Relaxed structures: P63/mmc InSe(0001) on Fm-3m PbS(111)

2 cells of InSe(0001) on 2 of PbS(111), with [11-20] along [10-1]; the film is strained by +4.4% and +4.4% in the plane and −3.0% along its normal. The learned potential PET-MAD placed the film on the substrate, for up to three pairs of terminations. DFT then relaxed up to 6 Å on each side of the interface, with the rest of the substrate held and the rest of the film rigid, and the same atoms of each slab alone.

The strained slab of P63/mmc InSe(0001) alone (12 In and 12 Se atoms), relaxed in r2SCAN+rVV10:
24
Lattice="4.2033 0 0 0 7.2804 0 0 0 34.56" pbc="T T F"
Se 4.188 2.449 6.51
Se 2.086 6.089 6.509
In 2.086 1.236 7.68
In 4.187 4.877 7.68
In 2.081 1.227 10.483
In 4.183 4.867 10.482
Se 4.182 2.441 11.646
Se 2.081 6.082 11.646
Se 2.082 1.228 14.711
Se 4.183 4.868 14.711
In 4.184 2.442 15.881
In 2.082 6.082 15.881
In 4.184 2.433 18.68
In 2.082 6.073 18.68
Se 2.083 1.22 19.847
Se 4.185 4.86 19.847
Se 4.182 2.436 22.915
Se 2.08 6.076 22.915
In 2.08 1.222 24.083
In 4.182 4.862 24.083
In 2.089 1.227 26.88
In 4.191 4.867 26.88
Se 4.189 2.439 28.051
Se 2.088 6.079 28.051
